Relaxed structures from a DFT study of hexafluorobutadiene adsorbed on hydroxylated α-Al2O3(0001), with 15.3 bridging OH per nm²

They can include metastable forms and reference structures, such as a clean host or a free molecule. Learned potentials proposed many of the starting structures, and made any amorphous part.

A slab (Al49C4F6H21O84), relaxed in r2SCAN+rVV10 with the first 35 atoms held:
164
Lattice="12.5758 0 0 -6.2879 10.891 0 0 0 28" pbc="T T F"
Al 0.001 0 5
Al 8.085 1.556 5
Al 3.594 3.112 5
Al -0.897 4.668 5
Al 7.187 6.224 5
Al 2.696 7.78 5
Al -1.796 9.335 5
O 11.002 0.59 5.137
O 1.299 1.069 5.137
O 3.871 1.453 5.137
O 6.511 2.146 5.137
O 9.383 2.625 5.137
O -0.621 3.009 5.137
O 2.019 3.702 5.137
O 4.892 4.181 5.137
O 7.464 4.565 5.137
O -2.472 5.258 5.137
O 0.401 5.737 5.137
O 2.972 6.121 5.137
O 5.612 6.814 5.137
O -4.091 7.293 5.137
O -1.519 7.677 5.137
O 1.121 8.369 5.137
O 3.994 8.848 5.137
O 6.565 9.233 5.137
O -3.37 9.925 5.137
O -0.498 10.404 5.137
O 2.074 10.789 5.137
Al 5.391 1.038 6.002
Al 0.899 2.594 6.002
Al 8.984 4.149 6.002
Al 4.492 5.705 6.002
Al 0.001 7.261 6.002
Al -4.49 8.817 6.002
Al 3.594 10.373 6.002
Al 2.696 0.519 6.281
Al 10.78 2.075 6.281
Al 6.289 3.631 6.281
Al 1.797 5.187 6.281
Al -2.695 6.743 6.28
Al 5.39 8.298 6.281
Al 0.899 9.854 6.281
O 4.276 0.065 7.28
O 6.789 0.559 7.278
O 9.598 0.933 7.279
O -0.217 1.622 7.281
O 2.297 2.116 7.279
O 5.107 2.489 7.278
O 7.869 3.177 7.281
O 10.383 3.67 7.278
O 0.615 4.045 7.28
O 3.376 4.732 7.282
O 5.89 5.226 7.279
O 8.699 5.6 7.279
O -1.114 6.289 7.279
O 1.4 6.783 7.278
O 4.208 7.156 7.28
O 6.97 7.845 7.281
O -3.092 8.338 7.277
O -0.283 8.712 7.279
O 2.479 9.401 7.281
O 4.992 9.895 7.279
O -4.775 10.268 7.278
Al -0.897 4.668 8.148
Al -1.795 9.334 8.15
Al 8.086 1.554 8.152
Al 3.596 3.11 8.151
Al 7.187 6.222 8.152
Al 2.696 7.778 8.151
Al -6.287 10.89 8.15
Al 5.389 1.038 8.611
Al 0.895 2.595 8.611
Al 8.979 4.15 8.611
Al 4.488 5.706 8.613
Al -0.002 7.263 8.611
Al -4.494 8.816 8.611
Al 3.591 10.374 8.613
O 8.361 0.121 9.465
O 11.186 0.478 9.47
O 1.112 0.964 9.463
O 3.869 1.676 9.459
O 6.695 2.034 9.467
O 9.197 2.52 9.466
O -0.622 3.233 9.467
O 2.197 3.588 9.478
O 4.703 4.075 9.466
O 7.46 4.788 9.464
O -2.289 5.147 9.463
O 0.215 5.634 9.463
O 2.97 6.344 9.466
O 5.795 6.701 9.469
O 8.297 7.187 9.466
O -1.521 7.899 9.462
O 1.306 8.258 9.467
O 3.808 8.745 9.467
O 6.563 9.456 9.463
O -3.186 9.812 9.463
O -0.683 10.299 9.465
Al 2.697 0.515 10.378
Al 10.779 2.073 10.391
Al 6.288 3.628 10.389
Al 1.796 5.187 10.392
Al -2.695 6.741 10.386
Al 5.391 8.298 10.389
Al 0.9 9.853 10.388
Al 12.559 0.018 10.72
Al 8.063 1.577 10.724
Al 3.571 3.127 10.722
Al -0.923 4.688 10.713
Al 7.163 6.243 10.723
Al 2.674 7.802 10.722
Al -1.818 9.354 10.721
O 6.937 0.444 11.609
H 4.829 0.595 11.645
O 9.606 1.102 11.572
O -0.414 1.545 11.624
O 2.457 1.989 11.613
H 0.335 2.166 11.636
O 5.113 2.654 11.567
O 7.661 3.098 11.628
O -2.054 3.561 11.598
H 8.413 3.715 11.647
O 0.612 4.231 11.592
O 3.177 4.653 11.629
O 6.034 5.112 11.607
H 3.933 5.265 11.64
O 8.705 5.767 11.567
O -1.322 6.208 11.625
O 1.55 6.669 11.612
H -0.574 6.83 11.645
O 4.214 7.326 11.571
O 6.764 7.765 11.628
O -2.944 8.223 11.607
H 7.518 8.379 11.648
O -0.277 8.877 11.566
O 2.272 9.322 11.629
O 5.147 9.782 11.616
O -4.763 10.433 11.561
O -2.216 10.876 11.623
H 3.024 9.938 11.653
H 7.325 0.162 12.44
H 2.892 1.649 12.4
H 6.411 4.831 12.444
H 1.942 6.402 12.446
H -2.556 7.941 12.439
H 5.547 9.495 12.44
H 9.769 1.36 12.479
H 5.281 2.895 12.478
H -1.706 3.319 12.459
H 0.679 4.635 12.459
H 8.874 6.02 12.473
H 4.378 7.587 12.476
H -0.109 9.13 12.474
H -4.586 10.673 12.47
F 0.397 0.502 14.363
C -0.083 1.719 14.424
F 11.178 1.738 14.428
C 2.804 4.065 14.433
F 4.116 4.058 14.424
F 2.312 5.283 14.403
F 2.754 1.782 14.541
C 0.645 2.835 14.511
C 2.077 2.948 14.512
F -0.034 4.001 14.549

A slab (Al49C4F6H21O84), relaxed in r2SCAN+rVV10 with the first 35 atoms held:
164
Lattice="12.5758 0 0 -6.2879 10.891 0 0 0 28" pbc="T T F"
Al 0.001 0 5
Al 8.085 1.556 5
Al 3.594 3.112 5
Al -0.897 4.668 5
Al 7.187 6.224 5
Al 2.696 7.78 5
Al -1.796 9.335 5
O 11.002 0.59 5.137
O 1.299 1.069 5.137
O 3.871 1.453 5.137
O 6.511 2.146 5.137
O 9.383 2.625 5.137
O -0.621 3.009 5.137
O 2.019 3.702 5.137
O 4.892 4.181 5.137
O 7.464 4.565 5.137
O -2.472 5.258 5.137
O 0.401 5.737 5.137
O 2.972 6.121 5.137
O 5.612 6.814 5.137
O -4.091 7.293 5.137
O -1.519 7.677 5.137
O 1.121 8.369 5.137
O 3.994 8.848 5.137
O 6.565 9.233 5.137
O -3.37 9.925 5.137
O -0.498 10.404 5.137
O 2.074 10.789 5.137
Al 5.391 1.038 6.002
Al 0.899 2.594 6.002
Al 8.984 4.149 6.002
Al 4.492 5.705 6.002
Al 0.001 7.261 6.002
Al -4.49 8.817 6.002
Al 3.594 10.373 6.002
Al 2.694 0.521 6.281
Al 10.781 2.075 6.281
Al 6.289 3.631 6.281
Al 1.797 5.187 6.282
Al -2.694 6.742 6.281
Al 5.39 8.299 6.282
Al 0.9 9.854 6.281
O 4.275 0.067 7.279
O 6.79 0.558 7.277
O 9.6 0.931 7.279
O -0.217 1.624 7.279
O 2.297 2.117 7.276
O 5.108 2.489 7.278
O 7.87 3.175 7.281
O 10.382 3.672 7.279
O 0.614 4.048 7.279
O 3.378 4.734 7.28
O 5.891 5.226 7.277
O 8.698 5.601 7.28
O -1.117 6.292 7.284
O 1.397 6.783 7.279
O 4.208 7.156 7.279
O 6.97 7.844 7.28
O -3.093 8.338 7.281
O -0.286 8.712 7.281
O 2.48 9.399 7.281
O 4.995 9.893 7.28
O -4.776 10.267 7.28
Al 7.185 6.222 8.147
Al -1.798 9.338 8.147
Al 0.001 0.004 8.156
Al 8.09 1.551 8.151
Al 3.594 3.111 8.153
Al -0.897 4.667 8.154
Al 2.696 7.777 8.152
Al 5.39 1.041 8.608
Al 0.896 2.599 8.612
Al 8.982 4.145 8.611
Al 4.485 5.703 8.611
Al -0.006 7.265 8.614
Al -4.494 8.82 8.61
Al 3.598 10.37 8.614
O 8.366 0.117 9.464
O 11.194 0.467 9.47
O 1.111 0.966 9.456
O 3.874 1.685 9.455
O 6.701 2.027 9.466
O 9.204 2.516 9.467
O -0.624 3.238 9.464
O 2.204 3.598 9.463
O 4.709 4.076 9.467
O 7.46 4.779 9.462
O -2.294 5.149 9.469
O 0.206 5.638 9.47
O 2.968 6.345 9.464
O 5.793 6.694 9.467
O 8.29 7.187 9.471
O -1.53 7.907 9.473
O 1.302 8.258 9.47
O 3.809 8.74 9.47
O 6.569 9.441 9.472
O -3.189 9.823 9.471
O -0.678 10.3 9.46
Al 2.698 0.553 10.388
Al 10.794 2.066 10.386
Al 6.29 3.609 10.388
Al 1.793 5.188 10.391
Al -2.706 6.746 10.379
Al 5.392 8.289 10.393
Al 0.905 9.852 10.389
Al 8.077 1.568 10.723
Al 3.578 3.146 10.729
Al -0.929 4.7 10.729
Al 7.146 6.203 10.713
Al 2.674 7.798 10.725
Al -1.806 9.379 10.708
Al -6.278 10.89 10.732
O 4.084 0.004 11.613
O 6.946 0.44 11.609
H 4.83 0.626 11.645
O 9.618 1.094 11.571
O -0.403 1.542 11.607
O 2.429 2.035 11.571
H 0.359 2.147 11.609
O 5.115 2.641 11.563
O 7.67 3.087 11.628
O -2.046 3.556 11.613
H 8.427 3.695 11.645
O 0.612 4.227 11.569
O 3.169 4.664 11.63
O 6.03 5.08 11.607
O 8.703 5.78 11.56
O -1.349 6.236 11.625
O 1.541 6.674 11.607
O 4.213 7.321 11.571
O -3.006 8.288 11.607
O -0.289 8.879 11.573
O 2.273 9.319 11.629
O 5.17 9.766 11.618
O -4.735 10.557 11.626
H 3.914 5.287 11.654
H -0.595 6.849 11.655
O 6.736 7.7 11.653
H 7.568 8.181 11.71
H 3.023 9.938 11.654
H -4.312 9.716 11.824
H 7.334 0.158 12.441
H 2.671 1.679 12.428
H -1.663 3.278 12.448
H 6.411 4.81 12.445
H 1.919 6.393 12.443
H 9.78 1.346 12.48
H 5.282 2.879 12.474
H 0.798 4.44 12.482
H 8.891 5.96 12.48
H 4.383 7.574 12.478
H -2.659 8.026 12.464
H -0.131 9.152 12.477
H 5.526 9.496 12.468
F 0.828 2.172 14.11
F -4.412 9.097 14.109
C -0.003 1.196 14.367
F 11.326 1.606 14.429
C -5.917 10.834 14.625
C -4.577 10.32 14.656
F 5.682 9.921 14.839
F -2.284 10.427 15.059
C 2.793 0.025 15.156
F 2.774 1.178 15.787

A slab (Al49C4F6H21O84), relaxed in r2SCAN+rVV10 with the first 35 atoms held:
164
Lattice="12.5758 0 0 -6.2879 10.891 0 0 0 28" pbc="T T F"
Al 0.001 0 5
Al 8.085 1.556 5
Al 3.594 3.112 5
Al -0.897 4.668 5
Al 7.187 6.224 5
Al 2.696 7.78 5
Al -1.796 9.335 5
O 11.002 0.59 5.137
O 1.299 1.069 5.137
O 3.871 1.453 5.137
O 6.511 2.146 5.137
O 9.383 2.625 5.137
O -0.621 3.009 5.137
O 2.019 3.702 5.137
O 4.892 4.181 5.137
O 7.464 4.565 5.137
O -2.472 5.258 5.137
O 0.401 5.737 5.137
O 2.972 6.121 5.137
O 5.612 6.814 5.137
O -4.091 7.293 5.137
O -1.519 7.677 5.137
O 1.121 8.369 5.137
O 3.994 8.848 5.137
O 6.565 9.233 5.137
O -3.37 9.925 5.137
O -0.498 10.404 5.137
O 2.074 10.789 5.137
Al 5.391 1.038 6.002
Al 0.899 2.594 6.002
Al 8.984 4.149 6.002
Al 4.492 5.705 6.002
Al 0.001 7.261 6.002
Al -4.49 8.817 6.002
Al 3.594 10.373 6.002
Al 2.696 0.519 6.281
Al 10.78 2.075 6.281
Al 6.289 3.631 6.281
Al 1.798 5.187 6.281
Al -2.694 6.742 6.28
Al 5.39 8.299 6.281
Al 0.899 9.854 6.28
O 4.275 0.066 7.281
O 6.789 0.559 7.278
O 9.598 0.933 7.279
O -0.216 1.622 7.281
O 2.297 2.115 7.279
O 5.106 2.489 7.28
O 7.869 3.177 7.281
O 10.382 3.671 7.278
O 0.615 4.045 7.279
O 3.377 4.733 7.281
O 5.89 5.226 7.278
O 8.699 5.6 7.279
O -1.114 6.288 7.28
O 1.399 6.782 7.278
O 4.208 7.156 7.279
O 6.97 7.845 7.28
O -3.092 8.339 7.278
O -0.283 8.712 7.277
O 2.479 9.401 7.28
O 4.993 9.895 7.279
O -4.775 10.268 7.28
Al -1.795 9.334 8.149
Al 0.002 -0.001 8.152
Al 8.086 1.554 8.151
Al 3.594 3.111 8.153
Al -0.897 4.666 8.15
Al 7.187 6.222 8.15
Al 2.697 7.778 8.151
Al 5.387 1.04 8.611
Al 0.896 2.594 8.613
Al 8.979 4.149 8.611
Al 4.488 5.706 8.613
Al 0 7.261 8.609
Al -4.494 8.819 8.611
Al 3.592 10.373 8.611
O 8.361 0.121 9.462
O 11.186 0.478 9.469
O 1.112 0.964 9.467
O 3.868 1.676 9.466
O 6.694 2.034 9.468
O 9.197 2.52 9.467
O -0.623 3.233 9.465
O 2.202 3.59 9.47
O 4.705 4.075 9.468
O 7.461 4.788 9.464
O -2.289 5.145 9.468
O 0.213 5.632 9.467
O 2.97 6.344 9.465
O 5.795 6.701 9.468
O 8.296 7.187 9.461
O -1.52 7.899 9.459
O 1.308 8.257 9.463
O 3.808 8.744 9.467
O 6.564 9.456 9.465
O -3.187 9.813 9.47
O -0.685 10.299 9.464
Al 2.695 0.518 10.39
Al 10.78 2.073 10.389
Al 6.289 3.629 10.389
Al 1.798 5.185 10.39
Al -2.698 6.741 10.375
Al 5.391 8.297 10.39
Al 0.902 9.853 10.38
Al 12.554 0.019 10.723
Al 8.062 1.576 10.724
Al 3.571 3.133 10.725
Al -0.921 4.685 10.721
Al 7.164 6.243 10.722
Al 2.674 7.8 10.722
Al -1.813 9.355 10.718
O 6.932 0.444 11.601
H 4.829 0.603 11.637
O 9.604 1.099 11.568
O -0.423 1.542 11.629
O 2.444 2 11.609
H 0.33 2.157 11.65
O 5.112 2.654 11.57
O 7.661 3.096 11.63
O -2.045 3.558 11.614
O 0.619 4.214 11.572
O 3.168 4.654 11.63
O 6.039 5.11 11.61
O 8.707 5.772 11.568
O -1.315 6.215 11.625
O 1.543 6.671 11.61
H -0.555 6.825 11.615
O 4.213 7.322 11.569
O 6.762 7.763 11.628
O -2.94 8.221 11.599
O -0.271 8.876 11.557
O 2.268 9.32 11.626
O 5.142 9.778 11.612
O -4.769 10.437 11.577
O -2.213 10.877 11.628
H 8.414 3.711 11.655
H 3.92 5.27 11.653
H 7.514 8.378 11.663
H 3.019 9.938 11.655
H 7.295 0.166 12.445
H -1.649 3.269 12.439
H 6.431 4.83 12.44
H 1.925 6.394 12.446
H -2.516 7.899 12.397
H 5.537 9.494 12.44
H 9.77 1.351 12.476
H 2.816 1.729 12.451
H 5.282 2.907 12.477
H 0.781 4.476 12.478
H 8.853 6.04 12.475
H 4.38 7.579 12.476
H -0.027 9.087 12.457
H -4.627 10.717 12.481
F 5.23 0.079 14.32
F 3.059 0.22 14.447
C -2.183 10.313 14.44
F -0.289 5.902 14.465
F -2.464 6.03 14.463
C -1.333 6.694 14.488
C -1.227 8.025 14.57
F 0.02 8.537 14.57
C -2.296 8.99 14.59
F -3.537 8.484 14.698

A slab (Al49C4F6H21O84), relaxed in r2SCAN+rVV10 with the first 35 atoms held:
164
Lattice="12.5758 0 0 -6.2879 10.891 0 0 0 28" pbc="T T F"
Al 0.001 0 5
Al 8.085 1.556 5
Al 3.594 3.112 5
Al -0.897 4.668 5
Al 7.187 6.224 5
Al 2.696 7.78 5
Al -1.796 9.335 5
O 11.002 0.59 5.137
O 1.299 1.069 5.137
O 3.871 1.453 5.137
O 6.511 2.146 5.137
O 9.383 2.625 5.137
O -0.621 3.009 5.137
O 2.019 3.702 5.137
O 4.892 4.181 5.137
O 7.464 4.565 5.137
O -2.472 5.258 5.137
O 0.401 5.737 5.137
O 2.972 6.121 5.137
O 5.612 6.814 5.137
O -4.091 7.293 5.137
O -1.519 7.677 5.137
O 1.121 8.369 5.137
O 3.994 8.848 5.137
O 6.565 9.233 5.137
O -3.37 9.925 5.137
O -0.498 10.404 5.137
O 2.074 10.789 5.137
Al 5.391 1.038 6.002
Al 0.899 2.594 6.002
Al 8.984 4.149 6.002
Al 4.492 5.705 6.002
Al 0.001 7.261 6.002
Al -4.49 8.817 6.002
Al 3.594 10.373 6.002
Al 2.696 0.519 6.281
Al 10.78 2.075 6.281
Al 6.289 3.631 6.281
Al 1.797 5.187 6.281
Al -2.694 6.743 6.281
Al 5.391 8.299 6.28
Al 0.898 9.854 6.28
O 4.275 0.066 7.281
O 6.788 0.559 7.278
O 9.597 0.933 7.279
O -0.216 1.622 7.281
O 2.297 2.115 7.278
O 5.106 2.489 7.279
O 7.868 3.177 7.281
O 10.382 3.671 7.279
O 0.615 4.045 7.279
O 3.377 4.733 7.28
O 5.891 5.226 7.277
O 8.7 5.601 7.279
O -1.115 6.289 7.281
O 1.398 6.783 7.277
O 4.208 7.156 7.278
O 6.971 7.845 7.281
O -3.092 8.338 7.279
O -0.284 8.712 7.279
O 2.478 9.401 7.279
O 4.992 9.895 7.277
O -4.774 10.268 7.279
Al 2.695 7.778 8.147
Al 0.002 -0.001 8.151
Al 8.085 1.555 8.151
Al 3.594 3.11 8.152
Al -0.897 4.666 8.152
Al 7.188 6.221 8.151
Al -1.795 9.334 8.152
Al 5.386 1.038 8.612
Al 0.896 2.594 8.613
Al 8.981 4.15 8.612
Al 4.488 5.706 8.611
Al -0.003 7.262 8.612
Al -4.492 8.817 8.612
Al 3.59 10.375 8.609
O 8.358 0.12 9.464
O 11.186 0.478 9.466
O 1.111 0.963 9.467
O 3.869 1.677 9.465
O 6.693 2.034 9.469
O 9.196 2.519 9.466
O -0.623 3.233 9.464
O 2.203 3.59 9.468
O 4.705 4.078 9.467
O 7.463 4.788 9.464
O -2.289 5.146 9.47
O 0.214 5.632 9.467
O 2.966 6.343 9.458
O 5.8 6.698 9.464
O 8.299 7.188 9.469
O -1.521 7.901 9.465
O 1.304 8.258 9.468
O 3.806 8.745 9.46
O 6.563 9.455 9.463
O -3.187 9.813 9.469
O -0.685 10.3 9.467
Al 2.695 0.517 10.39
Al 10.781 2.073 10.387
Al 6.288 3.63 10.385
Al 1.797 5.185 10.389
Al -2.692 6.742 10.39
Al 5.392 8.296 10.377
Al 0.897 9.853 10.387
Al 12.552 0.019 10.723
Al 8.063 1.576 10.723
Al 3.57 3.132 10.723
Al -0.921 4.688 10.725
Al 7.167 6.243 10.722
Al 2.673 7.796 10.714
Al -1.818 9.356 10.724
O 4.22 7.308 11.536
O 6.936 0.445 11.607
O 9.605 1.096 11.563
O -0.425 1.539 11.629
O 2.444 1.999 11.609
O 5.111 2.66 11.572
O 7.664 3.098 11.629
O -2.047 3.554 11.609
H 8.422 3.707 11.647
O 0.621 4.213 11.57
O 3.168 4.653 11.628
O 6.052 5.109 11.624
O 8.706 5.77 11.572
O -1.32 6.21 11.63
O 1.552 6.671 11.613
O 6.756 7.762 11.632
O -2.942 8.224 11.613
O -0.275 8.881 11.57
O 2.284 9.324 11.624
O 5.136 9.775 11.607
H 3.035 9.943 11.618
O -4.772 10.432 11.568
O -2.22 10.877 11.63
H 4.819 0.603 11.652
H 0.329 2.153 11.653
H 3.919 5.269 11.652
H -0.566 6.823 11.653
H 7.506 8.38 11.661
H 7.309 0.176 12.45
H 2.834 1.717 12.44
H -1.661 3.27 12.44
H 6.49 4.784 12.416
H 1.933 6.381 12.446
H 4.425 7.556 12.435
H -2.549 7.94 12.441
H 5.526 9.514 12.445
H 9.782 1.326 12.474
H 5.264 2.941 12.474
H 0.791 4.468 12.476
H 8.868 6.032 12.477
H -0.114 9.134 12.478
H -4.607 10.681 12.477
F 3.123 10.266 14.303
F 1.294 9.092 14.427
C 2.606 9.071 14.429
F 4.929 5.482 14.451
C 5.448 6.678 14.569
F 6.755 6.65 14.631
C 4.741 7.814 14.644
C 3.306 7.946 14.601
F 2.61 6.796 14.688
F 5.435 8.964 14.736
